Relaxed point defects in Cd5SeS4 (R3m)

Each is one defect in a periodic cell, named by the atoms that it adds and removes. Nearby atoms may have rearranged, and its site needn't be the most stable one. Unless it was free, the lattice is the bulk crystal's, which may come from another functional.

N in place of one S atom (Cd35NS27Se7, charge +1), relaxed in r2SCAN+rVV10:
70
Lattice="-8.3411 -7.2236 0 2.0853 -10.8354 0 0 -2.4079 17.0432" pbc="T T T"
Cd 2.014 -10.798 0.001
Cd -2.102 -3.635 0.011
Cd -4.2 -7.242 0.056
S -4.131 -14.42 2.446
S -6.259 -18.037 2.531
S -6.25 -10.883 2.468
S -2.033 -10.814 2.467
S 0.024 -7.25 2.491
S -2.079 -3.646 2.538
S -4.193 -7.228 2.57
Cd -6.187 -15.611 3.29
Cd 0.01 -12.08 3.298
Cd -4.128 -12.017 3.275
Cd -6.282 -8.485 3.291
Cd -2.087 -8.416 3.305
Cd -4.181 -4.81 3.349
Cd 0.02 -4.847 3.314
S -4.149 -12.075 5.823
S -6.206 -8.472 5.841
S -6.165 -15.65 5.863
S 0.026 -12.102 5.88
S -2.062 -8.426 5.884
S -4.147 -4.824 5.892
S 0.036 -4.819 5.853
Cd 0.064 -9.658 6.181
Cd -4.11 -16.93 6.69
Cd -2.101 -13.258 6.727
Cd -6.242 -13.233 6.698
Cd -4.137 -9.698 6.673
Cd -2.039 -5.995 6.687
Cd 0.071 -2.423 6.697
S -4.059 -16.892 9.227
S -6.23 -13.335 9.227
S -4.081 -9.681 9.212
S -1.982 -6.058 9.219
S 0.072 -2.508 9.232
S -2.041 -13.231 9.255
Cd -6.155 -10.929 10.007
Cd -4.054 -7.275 10.013
Cd -4.11 -14.473 10.054
Cd -2.061 -3.655 10.066
Cd 0.038 -7.195 10.249
Cd -5.809 -18.335 10.256
Cd -2.097 -10.885 10.259
S 0.244 -9.777 10.344
N 1.15 -10.316 11.802
S -4.156 -7.095 12.55
S -4.318 -14.587 12.569
S -0.066 -14.227 12.573
S -6.335 -10.845 12.553
S -2.403 -10.8 12.762
S -0.107 -6.996 12.753
Cd -6.507 -15.849 13.118
Cd -0.036 -11.704 13.12
Cd -2.105 -15.505 13.413
Cd -2.098 -8.365 13.45
Cd -4.372 -12.241 13.481
Cd -0.148 -4.592 13.529
Cd -5.694 -8.707 13.603
Se -6.287 -15.721 15.809
Se 0.059 -11.991 15.81
Se -2.049 -15.594 16.033
Se -4.218 -12.059 16.098
Se -2.113 -8.452 16.091
Se -6.276 -8.392 16.084
Se -0.007 -4.794 16.126
Cd -4.185 -16.747 16.954
Cd -6.286 -13.379 16.973
Cd -1.997 -13.148 16.954
Cd 0.035 -9.662 16.996

N in place of one S atom (Cd35NS27Se7, charge +3), loosely relaxed in r2SCAN+rVV10:
70
Lattice="-8.3411 -7.2236 0 2.0853 -10.8354 0 0 -2.4079 17.0432" pbc="T T T"
Cd -3.938 -14.791 0.007
Cd -4.055 -7.424 0.044
Cd -2.131 -3.644 0.043
Cd -8.248 -7.395 0.098
Cd -2.297 -11.065 0.204
Cd -6.244 -10.408 0.162
Cd -0.555 -7.27 0.32
S -4.173 -14.414 2.45
S -4.13 -7.246 2.54
S -2.097 -3.609 2.531
S -6.201 -18.109 2.582
S -6.212 -10.848 2.569
S -1.997 -10.782 2.606
S 0.07 -7.206 2.652
Cd -4.189 -4.822 3.342
Cd -6.166 -15.708 3.38
Cd 0.059 -12.069 3.43
Cd -4.096 -12.037 3.381
Cd -0.01 -4.757 3.392
Cd -6.193 -8.433 3.466
Cd -2.067 -8.372 3.487
S -6.225 -15.629 5.899
S -4.15 -12.01 5.883
S 0.037 -11.993 5.94
S -4.151 -4.765 5.855
S 0.009 -4.807 5.898
S -6.245 -8.392 5.969
S -2.084 -8.386 5.976
Cd -4.113 -16.796 6.696
Cd -6.231 -13.216 6.678
Cd -2.061 -13.204 6.679
Cd -4.165 -9.625 6.73
Cd 0.014 -9.575 6.705
Cd -2.094 -5.961 6.718
Cd 0.014 -2.426 6.7
S -2.074 -13.179 9.212
S -6.265 -13.149 9.217
S -4.137 -16.76 9.266
S -4.154 -9.571 9.258
S -0.004 -9.534 9.285
S -2.138 -5.936 9.25
S -0.006 -2.397 9.266
Cd -6.236 -18.018 9.471
Cd -4.174 -14.319 9.983
Cd -2.091 -10.797 10.015
Cd -0.027 -7.079 9.976
Cd -6.217 -10.764 10.057
Cd -4.168 -7.195 10.08
Cd -2.126 -3.556 10.069
S -4.221 -14.378 12.545
S -0.05 -7.155 12.534
S 0.061 -14.28 12.618
S -2.062 -10.795 12.568
S -6.285 -10.61 12.594
S -4.274 -7.115 12.618
Cd -6.312 -15.711 12.775
Cd 0.156 -11.82 13.148
Cd -2.165 -8.374 13.25
Cd -2.063 -15.511 13.273
Cd -4.238 -11.929 13.253
Cd 0.062 -4.737 13.309
Cd -6.451 -8.179 13.447
N -6.299 -17.802 13.547
Se -6.638 -17.261 15.309
Se -4.098 -12.196 15.925
Se -2.174 -8.407 15.929
Se -2.108 -15.672 15.955
Se 0.278 -11.872 16.039
Se -0.04 -4.935 15.974
Se -6.145 -8.711 16.052

N in place of one S atom (Cd35NS27Se7, charge +2, atomic moments summing to 0.6 μB), relaxed in r2SCAN+rVV10:
70
Lattice="-8.3411 -7.2236 0 2.0853 -10.8354 0 0 -2.4079 17.0432" pbc="T T T"
Cd -4.275 -14.424 0.01
Cd -2.1 -10.837 0.045
Cd -2.101 -3.559 0.003
Cd -4.19 -7.2 0.091
S -6.279 -18.135 2.47
S -4.236 -14.434 2.534
S -6.288 -10.862 2.515
S -0.002 -7.232 2.517
S -2.125 -3.621 2.513
S -2.077 -10.832 2.56
S -4.201 -7.229 2.592
Cd -6.284 -15.749 3.266
Cd -4.168 -12.017 3.306
Cd -6.286 -8.461 3.34
Cd -2.093 -8.421 3.335
Cd -4.226 -4.801 3.309
Cd -0.055 -4.817 3.3
Cd -0.012 -12.068 3.356
S -6.309 -15.737 5.847
S -0.026 -12.1 5.892
S -4.183 -12.04 5.879
S -2.138 -8.463 5.883
S -6.308 -8.421 5.878
S -4.215 -4.826 5.85
S -0.074 -4.825 5.879
Cd -6.294 -13.291 6.082
Cd -0.08 -9.697 6.637
Cd -2.164 -6.063 6.637
Cd -4.18 -16.861 6.693
Cd -2.112 -13.288 6.691
Cd -4.246 -9.625 6.684
Cd -0.007 -2.413 6.715
S -4.287 -16.788 9.231
S -2.234 -13.292 9.222
S -0.025 -9.791 9.195
S -4.293 -9.7 9.221
S -2.252 -6.009 9.203
S 0.007 -2.541 9.249
Cd -0.472 -7.51 9.907
Cd -6.231 -18.19 10.037
Cd -2.201 -10.891 9.995
Cd -4.35 -7.278 10.003
Cd -2.183 -3.57 10.033
Cd -4.316 -14.425 10.173
Cd -6.295 -10.98 10.175
N -6.26 -13.246 10.482
S -7.245 -13.807 11.709
S -1.998 -10.82 12.53
S -4.139 -7.134 12.54
S -1.955 -3.569 12.549
S -6.282 -17.994 12.556
S -3.885 -14.41 12.673
S -5.999 -10.596 12.671
Cd -5.974 -15.625 13.327
Cd 0.225 -4.536 13.319
Cd -1.84 -15.632 13.522
Cd -4.056 -12.034 13.489
Cd 0.041 -12.023 13.459
Cd -6.271 -8.211 13.487
Cd -2.622 -8.723 13.658
Se -6.316 -15.623 15.923
Se 0.003 -4.916 15.897
Se -2.135 -15.656 16.106
Se 0.005 -12.093 16.06
Se -4.168 -12.004 16.102
Se -6.271 -8.414 16.092
Se -2.067 -8.422 16.127
Cd -6.258 -13.257 17.034
Cd 0.044 -9.694 17.034
Cd 0.009 -2.535 16.983

N in place of one S atom (Cd35NS27Se7, atomic moments summing to 0.5 μB), loosely relaxed in r2SCAN+rVV10:
70
Lattice="-8.3411 -7.2236 0 2.0853 -10.8354 0 0 -2.4079 17.0432" pbc="T T T"
Cd -4.163 -7.194 0.041
Cd -2.099 -10.837 0.071
S -6.294 -18.107 2.491
S -4.224 -14.439 2.513
S -6.279 -10.847 2.52
S -0.037 -7.251 2.489
S -2.107 -3.64 2.502
S -2.135 -10.874 2.591
S -4.205 -7.232 2.554
Cd -6.291 -15.692 3.31
Cd -4.218 -4.806 3.322
Cd -0.018 -4.845 3.327
Cd -4.236 -12.067 3.437
Cd -0.025 -12.082 3.362
Cd -6.296 -8.444 3.369
Cd -2.115 -8.448 3.363
S -6.347 -15.726 5.835
S -0.093 -12.153 5.894
S -6.336 -8.455 5.9
S -2.18 -8.486 5.896
S -0.096 -4.859 5.85
S -4.287 -4.835 5.852
S -4.351 -12.137 5.974
Cd -4.265 -16.879 6.733
Cd -4.271 -9.702 6.72
Cd -0.082 -9.74 6.65
Cd -2.214 -6.042 6.66
Cd -0.057 -2.476 6.737
Cd -2.212 -13.292 6.756
Cd -6.44 -13.362 6.871
Cd 0.269 -7.057 9.138
S -0.007 -9.626 9.184
S -2.121 -6.074 9.196
S -4.229 -16.779 9.268
S -2.246 -13.267 9.288
S -4.333 -9.74 9.258
S 0.006 -2.512 9.272
Cd -2.128 -10.797 9.95
Cd -6.274 -18.119 9.992
Cd -4.241 -7.284 9.957
Cd -2.181 -3.645 9.992
Cd -4.471 -14.336 10.158
Cd -6.34 -11.157 10.164
N -6.506 -13.387 10.456
S 0.889 -6.705 11.862
S -6.265 -17.942 12.549
S -1.974 -10.856 12.517
S -4.121 -7.118 12.524
S -1.881 -3.584 12.537
S -3.874 -14.429 12.658
S -5.999 -10.582 12.653
Cd -6.058 -15.515 13.314
Cd 0.289 -4.678 13.31
Cd -4.076 -12.049 13.419
Cd 0.097 -12.042 13.416
Cd -6.266 -8.199 13.427
Cd -1.805 -15.6 13.467
Cd -2.524 -8.692 13.533
Se -6.28 -15.619 15.949
Se 0.034 -4.851 15.936
Se -0.002 -12.088 16.046
Se -2.08 -15.642 16.08
Se -4.146 -12.007 16.072
Se -6.246 -8.389 16.064
Se -2.049 -8.405 16.053
Cd -4.215 -16.809 17.036
Cd -6.237 -13.241 17.04
Cd -8.313 -9.687 17.006
Cd 0.049 -9.679 17.007
Cd -2.053 -5.967 17.035

N in place of one S atom (Cd80NS63Se16, charge -1), relaxed in r2SCAN+rVV10:
160
Lattice="-16.6823 0 0 -8.3411 -14.4473 0 -8.3411 4.8158 17.0432" pbc="T T T"
Cd -22.94 -10.83 0.014
Cd -18.767 -10.835 0.004
Cd -14.597 -10.837 0.004
Cd -10.425 -10.831 0.016
Cd -20.857 -7.219 0.017
Cd -16.681 -7.225 0.004
Cd -12.506 -7.223 0.017
Cd -18.773 -3.612 0.014
Cd -14.592 -3.614 0.015
Cd -16.683 0 0.008
Cd -12.508 -0.004 0.015
Cd -8.342 -0.007 0.018
Cd -4.174 -0.004 0.016
Cd -8.342 -7.201 0.067
Cd -10.407 -3.624 0.07
Cd -6.277 -3.622 0.072
S -22.936 -10.822 2.54
S -18.769 -10.83 2.532
S -14.601 -10.834 2.533
S -10.431 -10.824 2.541
S -20.861 -7.212 2.54
S -16.683 -7.223 2.533
S -12.503 -7.221 2.541
S -18.777 -3.615 2.54
S -14.591 -3.619 2.54
S -16.683 0.002 2.538
S -12.503 0 2.54
S -8.348 -0.008 2.542
S -4.184 0.001 2.542
S -8.34 -7.166 2.576
S -10.378 -3.644 2.579
S -6.309 -3.637 2.58
Cd -25.024 -12.028 3.357
Cd -20.856 -12.039 3.361
Cd -16.687 -12.048 3.354
Cd -12.513 -12.038 3.361
Cd -22.962 -8.405 3.383
Cd -18.779 -8.419 3.353
Cd -14.59 -8.422 3.354
Cd -10.399 -8.407 3.384
Cd -20.886 -4.797 3.384
Cd -16.686 -4.812 3.361
Cd -12.484 -4.805 3.383
Cd -18.778 -1.205 3.357
Cd -14.592 -1.208 3.357
Cd -10.428 -1.24 3.384
Cd -6.265 -1.233 3.382
Cd -8.343 -4.819 3.71
S -25.017 -12.027 5.894
S -20.835 -12.03 5.9
S -16.686 -12.04 5.888
S -12.526 -12.027 5.9
S -18.768 -8.419 5.888
S -14.59 -8.429 5.889
S -10.407 -8.351 5.909
S -22.944 -8.347 5.908
S -20.926 -4.832 5.909
S -16.683 -4.832 5.9
S -12.441 -4.848 5.91
N -8.341 -4.815 5.873
S -10.371 -1.257 5.909
S -18.778 -1.201 5.894
S -14.59 -1.212 5.894
S -6.317 -1.246 5.908
Cd -23.245 -5.837 6.577
Cd -10.116 -5.84 6.579
Cd -8.34 -2.764 6.572
Cd -25.014 -9.592 6.683
Cd -20.885 -9.597 6.692
Cd -16.683 -9.63 6.697
Cd -12.468 -9.594 6.693
Cd -18.821 -6 6.692
Cd -14.553 -6.009 6.693
Cd -20.889 -2.416 6.684
Cd -16.687 -2.413 6.698
Cd -12.483 -2.433 6.684
Cd -10.415 1.15 6.692
Cd -18.77 1.214 6.699
Cd -14.589 1.204 6.699
Cd -6.269 1.164 6.694
S -25.017 -9.622 9.235
S -20.848 -9.63 9.236
S -16.68 -9.632 9.239
S -12.507 -9.627 9.237
S -22.95 -6.009 9.155
S -18.768 -6.02 9.236
S -14.595 -6.021 9.236
S -10.409 -6.011 9.157
S -20.859 -2.408 9.236
S -16.682 -2.41 9.241
S -12.505 -2.414 9.236
S -8.339 -2.425 9.154
S -18.767 1.208 9.241
S -14.592 1.205 9.241
S -10.423 1.201 9.236
S -6.255 1.206 9.238
Cd -18.768 -10.84 10.048
Cd -14.59 -10.835 10.049
Cd -25.02 -7.188 10.018
Cd -20.893 -7.201 10.008
Cd -16.682 -7.22 10.049
Cd -12.47 -7.198 10.008
Cd -22.967 -3.628 10.018
Cd -18.776 -3.612 10.05
Cd -10.395 -3.628 10.017
Cd -12.505 -0.009 10.049
Cd -8.34 -0.049 10.006
Cd -27.101 -10.825 10.05
Cd -22.937 -10.829 10.052
Cd -14.589 -3.614 10.052
Cd -20.856 -0.004 10.052
Cd -16.681 0 10.055
S -27.108 -10.836 12.593
S -22.936 -10.837 12.594
S -18.769 -10.837 12.592
S -14.594 -10.834 12.592
S -25.023 -7.223 12.57
S -20.857 -7.22 12.56
S -16.683 -7.22 12.592
S -12.506 -7.219 12.56
S -22.937 -3.61 12.57
S -18.766 -3.61 12.592
S -14.599 -3.61 12.594
S -10.426 -3.61 12.57
S -20.851 0.004 12.594
S -16.682 0.001 12.595
S -12.513 0.002 12.592
S -8.34 -0.005 12.559
Cd -27.106 -8.421 13.396
Cd -22.941 -8.422 13.397
Cd -18.777 -8.423 13.4
Cd -14.588 -8.421 13.4
Cd -25.024 -4.815 13.384
Cd -20.859 -4.816 13.396
Cd -16.684 -4.814 13.423
Cd -12.506 -4.816 13.396
Cd -22.942 -1.208 13.396
Cd -18.768 -1.203 13.422
Cd -14.597 -1.203 13.423
Cd -10.422 -1.208 13.396
Cd -20.851 2.41 13.424
Cd -16.683 2.409 13.423
Cd -12.513 2.407 13.425
Cd -8.34 2.398 13.398
Se -31.274 -8.424 16.043
Se -27.105 -8.428 16.038
Se -22.939 -8.43 16.039
Se -18.772 -8.425 16.043
Se -29.193 -4.812 16.038
Se -25.021 -4.816 16.029
Se -20.851 -4.815 16.038
Se -27.107 -1.204 16.038
Se -22.933 -1.205 16.038
Se -25.021 2.405 16.041
Se -16.683 -4.792 16.062
Se -18.762 -1.2 16.053
Se -14.601 -1.198 16.055
Se -20.832 2.397 16.064
Se -16.682 2.402 16.054
Se -12.532 2.398 16.065
